Relaxed crystal structures

Nb35WN18 (Cm), relaxed in r2SCAN:
{"group": "Cm", "cell": {"a": 15.895, "b": 9.173, "c": 9.948, "beta": 90.08}, "sites": [["W", "2a", 0.1088, 0, 0.1255], ["Nb", "2a", 0.4442, 0, 0.1243], ["Nb", "2a", 0.7772, 0, 0.1236], ["Nb", "4b", 0.9446, 0.1655, 0.1252], ["Nb", "4b", 0.2765, 0.1655, 0.1242], ["Nb", "4b", 0.6107, 0.1691, 0.122], ["Nb", "2a", 0.1114, 0, 0.6232], ["Nb", "2a", 0.4446, 0, 0.624], ["Nb", "2a", 0.778, 0, 0.6238], ["Nb", "4b", 0.9447, 0.1669, 0.624], ["Nb", "4b", 0.278, 0.1669, 0.6242], ["Nb", "4b", 0.6112, 0.1668, 0.6247], ["Nb", "2a", 0.8879, 0, 0.3761], ["Nb", "2a", 0.2219, 0, 0.3763], ["Nb", "2a", 0.5552, 0, 0.3761], ["Nb", "4b", 0.0549, 0.1653, 0.3741], ["Nb", "4b", 0.3885, 0.1666, 0.3751], ["Nb", "4b", 0.7216, 0.167, 0.3755], ["Nb", "2a", 0.8895, 0, 0.8765], ["Nb", "2a", 0.2211, 0, 0.8769], ["Nb", "2a", 0.5557, 0, 0.8753], ["Nb", "4b", 0.0565, 0.1666, 0.8773], ["Nb", "4b", 0.3891, 0.1667, 0.8764], ["Nb", "4b", 0.7228, 0.1658, 0.8749], ["N", "2a", 0.0018, 0, 0.0026], ["N", "2a", 0.3328, 0, 0.0004], ["N", "2a", 0.6664, 0, 0.0001], ["N", "2a", -0.0004, 0, 0.4997], ["N", "2a", 0.3333, 0, 0.4998], ["N", "2a", 0.6666, 0, 0.5], ["N", "4b", 0.0001, 0.3335, 0.2496], ["N", "4b", 0.3326, 0.3331, 0.249], ["N", "4b", 0.6654, 0.3359, 0.2483], ["N", "4b", 0, 0.3329, 0.7504], ["N", "4b", 0.3339, 0.3336, 0.75], ["N", "4b", 0.6668, 0.3337, 0.7498]]}

Nb35ReN18 (Cm), relaxed in r2SCAN:
{"group": "Cm", "cell": {"a": 15.892, "b": 9.161, "c": 9.951, "beta": 90.07}, "sites": [["Re", "2a", 0.1054, 0, 0.127], ["Nb", "2a", 0.4443, 0, 0.1246], ["Nb", "2a", 0.7768, 0, 0.1232], ["Nb", "4b", 0.9449, 0.1641, 0.1257], ["Nb", "4b", 0.2758, 0.1652, 0.1246], ["Nb", "4b", 0.6108, 0.1713, 0.121], ["Nb", "2a", 0.1116, 0, 0.6225], ["Nb", "2a", 0.4445, 0, 0.624], ["Nb", "2a", 0.7781, 0, 0.6238], ["Nb", "4b", 0.945, 0.167, 0.6242], ["Nb", "4b", 0.2783, 0.1672, 0.6238], ["Nb", "4b", 0.6113, 0.1667, 0.6256], ["Nb", "2a", 0.8877, 0, 0.3765], ["Nb", "2a", 0.2222, 0, 0.3757], ["Nb", "2a", 0.5551, 0, 0.3767], ["Nb", "4b", 0.0549, 0.1651, 0.3739], ["Nb", "4b", 0.3882, 0.1664, 0.3744], ["Nb", "4b", 0.7217, 0.1662, 0.376], ["Nb", "2a", 0.8889, 0, 0.8766], ["Nb", "2a", 0.2212, 0, 0.8756], ["Nb", "2a", 0.5558, 0, 0.8752], ["Nb", "4b", 0.0572, 0.166, 0.8781], ["Nb", "4b", 0.389, 0.1663, 0.8768], ["Nb", "4b", 0.7228, 0.1657, 0.8747], ["N", "2a", 0.0019, 0, 0.0025], ["N", "2a", 0.3323, 0, 0.0017], ["N", "2a", 0.666, 0, 0.0004], ["N", "2a", -0.0007, 0, 0.4999], ["N", "2a", 0.3333, 0, 0.4994], ["N", "2a", 0.6666, 0, 0.5008], ["N", "4b", 0.0005, 0.3334, 0.2493], ["N", "4b", 0.3325, 0.3333, 0.2484], ["N", "4b", 0.6646, 0.3359, 0.248], ["N", "4b", 0, 0.3326, 0.7511], ["N", "4b", 0.3341, 0.3335, 0.7498], ["N", "4b", 0.667, 0.3338, 0.7495]]}

MnNb35N18 (Cm), relaxed in r2SCAN:
{"group": "Cm", "cell": {"a": 15.88, "b": 9.187, "c": 9.937, "beta": 90.06}, "sites": [["Mn", "2a", 0.1122, 0, 0.1218], ["Nb", "2a", 0.4445, 0, 0.1237], ["Nb", "2a", 0.778, 0, 0.1235], ["Nb", "4b", 0.9453, 0.1654, 0.1239], ["Nb", "4b", 0.2763, 0.1671, 0.1248], ["Nb", "4b", 0.6112, 0.1688, 0.1237], ["Nb", "2a", 0.1113, 0, 0.6242], ["Nb", "2a", 0.4442, 0, 0.6246], ["Nb", "2a", 0.7776, 0, 0.6246], ["Nb", "4b", 0.9444, 0.1672, 0.6237], ["Nb", "4b", 0.2775, 0.1671, 0.6226], ["Nb", "4b", 0.6109, 0.1668, 0.6245], ["Nb", "2a", 0.8897, 0, 0.3751], ["Nb", "2a", 0.2225, 0, 0.3722], ["Nb", "2a", 0.5553, 0, 0.3752], ["Nb", "4b", 0.0575, 0.1666, 0.3754], ["Nb", "4b", 0.3894, 0.1668, 0.3754], ["Nb", "4b", 0.7234, 0.166, 0.3767], ["Nb", "2a", 0.8875, 0, 0.8757], ["Nb", "2a", 0.223, 0, 0.8735], ["Nb", "2a", 0.5558, 0, 0.8751], ["Nb", "4b", 0.0562, 0.1656, 0.8792], ["Nb", "4b", 0.3891, 0.1673, 0.8764], ["Nb", "4b", 0.722, 0.1672, 0.8758], ["N", "2a", -0.0004, 0, -0.0002], ["N", "2a", 0.3329, 0, 0.0006], ["N", "2a", 0.6663, 0, 0.0001], ["N", "2a", 0.0005, 0, 0.4999], ["N", "2a", 0.3333, 0, 0.4992], ["N", "2a", 0.6665, 0, 0.5002], ["N", "4b", 0, 0.3328, 0.2495], ["N", "4b", 0.3339, 0.3335, 0.2495], ["N", "4b", 0.6663, 0.3325, 0.2496], ["N", "4b", -0.0001, 0.3317, 0.7507], ["N", "4b", 0.3332, 0.3328, 0.7495], ["N", "4b", 0.6666, 0.333, 0.7498]]}

MnNb35N18 (Cm), relaxed in PBEsol:
{"group": "Cm", "cell": {"a": 15.757, "b": 9.112, "c": 9.864, "beta": 90.19}, "sites": [["Mn", "2a", 0.1089, 0, 0.1258], ["Nb", "2a", 0.4443, 0, 0.1242], ["Nb", "2a", 0.7771, 0, 0.1242], ["Nb", "4b", 0.9454, 0.1643, 0.1253], ["Nb", "4b", 0.2757, 0.1661, 0.1247], ["Nb", "4b", 0.6109, 0.1704, 0.1227], ["Nb", "2a", 0.1113, 0, 0.6241], ["Nb", "2a", 0.4442, 0, 0.625], ["Nb", "2a", 0.7777, 0, 0.6244], ["Nb", "4b", 0.9447, 0.1668, 0.6243], ["Nb", "4b", 0.2778, 0.1671, 0.6234], ["Nb", "4b", 0.6111, 0.1668, 0.6246], ["Nb", "2a", 0.8888, 0, 0.3754], ["Nb", "2a", 0.2217, 0, 0.3724], ["Nb", "2a", 0.5553, 0, 0.3748], ["Nb", "4b", 0.0565, 0.1656, 0.374], ["Nb", "4b", 0.3888, 0.1665, 0.3748], ["Nb", "4b", 0.7225, 0.1666, 0.3751], ["Nb", "2a", 0.8888, 0, 0.8764], ["Nb", "2a", 0.2225, 0, 0.8741], ["Nb", "2a", 0.5562, 0, 0.8744], ["Nb", "4b", 0.0567, 0.1655, 0.8792], ["Nb", "4b", 0.3892, 0.1669, 0.8761], ["Nb", "4b", 0.7225, 0.1664, 0.8751], ["N", "2a", 0.0044, 0, 0.0057], ["N", "2a", 0.3327, 0, 0.0006], ["N", "2a", 0.6661, 0, 0.0003], ["N", "2a", 0.0001, 0, 0.4996], ["N", "2a", 0.3331, 0, 0.4992], ["N", "2a", 0.6666, 0, 0.4997], ["N", "4b", 0, 0.3329, 0.2494], ["N", "4b", 0.3333, 0.333, 0.2488], ["N", "4b", 0.6644, 0.3366, 0.246], ["N", "4b", 0.0002, 0.3317, 0.7509], ["N", "4b", 0.3338, 0.3334, 0.7497], ["N", "4b", 0.6667, 0.333, 0.7498]]}

MgNb35N18 (Cm), relaxed in r2SCAN:
{"group": "Cm", "cell": {"a": 15.902, "b": 9.196, "c": 9.942, "beta": 90.02}, "sites": [["Mg", "2a", 0.1117, 0, 0.123], ["Nb", "2a", 0.4442, 0, 0.1236], ["Nb", "2a", 0.7789, 0, 0.1237], ["Nb", "4b", 0.9447, 0.1671, 0.1223], ["Nb", "4b", 0.2764, 0.1674, 0.1244], ["Nb", "4b", 0.6115, 0.165, 0.1264], ["Nb", "2a", 0.1113, 0, 0.6246], ["Nb", "2a", 0.4441, 0, 0.6249], ["Nb", "2a", 0.7777, 0, 0.6245], ["Nb", "4b", 0.9443, 0.1672, 0.6239], ["Nb", "4b", 0.2774, 0.1674, 0.6226], ["Nb", "4b", 0.6109, 0.1667, 0.6243], ["Nb", "2a", 0.8899, 0, 0.3756], ["Nb", "2a", 0.2231, 0, 0.3724], ["Nb", "2a", 0.555, 0, 0.3756], ["Nb", "4b", 0.0579, 0.1674, 0.3767], ["Nb", "4b", 0.3895, 0.1672, 0.3758], ["Nb", "4b", 0.7235, 0.1662, 0.3767], ["Nb", "2a", 0.8876, 0, 0.8748], ["Nb", "2a", 0.2241, 0, 0.8717], ["Nb", "2a", 0.5553, 0, 0.8761], ["Nb", "4b", 0.0561, 0.1663, 0.8785], ["Nb", "4b", 0.389, 0.1675, 0.876], ["Nb", "4b", 0.7219, 0.1673, 0.8765], ["N", "2a", -0.0027, 0, -0.0029], ["N", "2a", 0.3336, 0, 0.0002], ["N", "2a", 0.6666, 0, -0.0001], ["N", "2a", 0.0008, 0, 0.5005], ["N", "2a", 0.3333, 0, 0.4994], ["N", "2a", 0.6665, 0, 0.5], ["N", "4b", -0.0004, 0.3328, 0.25], ["N", "4b", 0.3344, 0.3339, 0.2503], ["N", "4b", 0.6675, 0.3304, 0.2512], ["N", "4b", 0.0001, 0.3318, 0.7507], ["N", "4b", 0.3329, 0.3326, 0.7495], ["N", "4b", 0.6666, 0.3328, 0.7496]]}

MnNb35N18 (P1), relaxed in r2SCAN:
{"group": "P1", "cell": {"a": 9.167, "b": 9.18, "c": 9.957, "alpha": 89.94, "beta": 90.13, "gamma": 120.01}, "sites": [["Mn", "1a", 0.2226, 0.1141, 0.1256], ["Nb", "1a", 0.2201, 0.4438, 0.1256], ["Nb", "1a", 0.2221, 0.7778, 0.1255], ["Nb", "1a", 0.5499, 0.1073, 0.1233], ["Nb", "1a", 0.5564, 0.4456, 0.1253], ["Nb", "1a", 0.5578, 0.7789, 0.122], ["Nb", "1a", 0.8907, 0.1114, 0.1226], ["Nb", "1a", 0.8856, 0.4428, 0.1253], ["Nb", "1a", 0.8918, 0.7822, 0.125], ["Nb", "1a", 0.2245, 0.115, 0.6251], ["Nb", "1a", 0.2225, 0.4415, 0.6253], ["Nb", "1a", 0.2206, 0.7754, 0.6247], ["Nb", "1a", 0.5536, 0.1094, 0.6206], ["Nb", "1a", 0.5515, 0.4427, 0.6245], ["Nb", "1a", 0.5562, 0.777, 0.6225], ["Nb", "1a", 0.8889, 0.1125, 0.6224], ["Nb", "1a", 0.8868, 0.4448, 0.6251], ["Nb", "1a", 0.8911, 0.7786, 0.6245], ["Nb", "1a", 0.1086, 0.2241, 0.3734], ["Nb", "1a", 0.1077, 0.5539, 0.3767], ["Nb", "1a", 0.1149, 0.8912, 0.3757], ["Nb", "1a", 0.4414, 0.2211, 0.3658], ["Nb", "1a", 0.4456, 0.5567, 0.3703], ["Nb", "1a", 0.4462, 0.8857, 0.376], ["Nb", "1a", 0.7732, 0.2224, 0.3736], ["Nb", "1a", 0.7788, 0.5589, 0.3768], ["Nb", "1a", 0.7812, 0.8923, 0.3739], ["Nb", "1a", 0.1116, 0.2216, 0.8819], ["Nb", "1a", 0.1103, 0.5542, 0.8776], ["Nb", "1a", 0.1131, 0.8898, 0.8806], ["Nb", "1a", 0.4459, 0.2214, 0.8751], ["Nb", "1a", 0.4453, 0.5568, 0.878], ["Nb", "1a", 0.444, 0.8884, 0.8744], ["Nb", "1a", 0.7774, 0.2212, 0.8751], ["Nb", "1a", 0.7778, 0.5565, 0.8776], ["Nb", "1a", 0.7762, 0.8881, 0.8737], ["N", "1a", -0.0006, -0.0005, 0.001], ["N", "1a", 0.6646, 0.3308, 0.0005], ["N", "1a", 0.333, 0.6664, 0.0007], ["N", "1a", 0.0031, 0.0014, 0.5004], ["N", "1a", 0.6627, 0.3341, 0.4983], ["N", "1a", 0.3313, 0.6624, 0.4999], ["N", "1a", -0.0042, 0.3316, 0.2495], ["N", "1a", -0.001, 0.6667, 0.2505], ["N", "1a", 0.6689, 0.6695, 0.2487], ["N", "1a", 0.6667, 0.0001, 0.248], ["N", "1a", 0.3336, -0.0041, 0.2502], ["N", "1a", 0.3333, 0.3335, 0.4893], ["N", "1a", 0.0008, 0.333, 0.7504], ["N", "1a", 0.0001, 0.6676, 0.7523], ["N", "1a", 0.6667, 0.6644, 0.7492], ["N", "1a", 0.6657, 0, 0.7475], ["N", "1a", 0.3313, -0.0015, 0.7487], ["N", "1a", 0.3328, 0.3336, 0.7589]]}
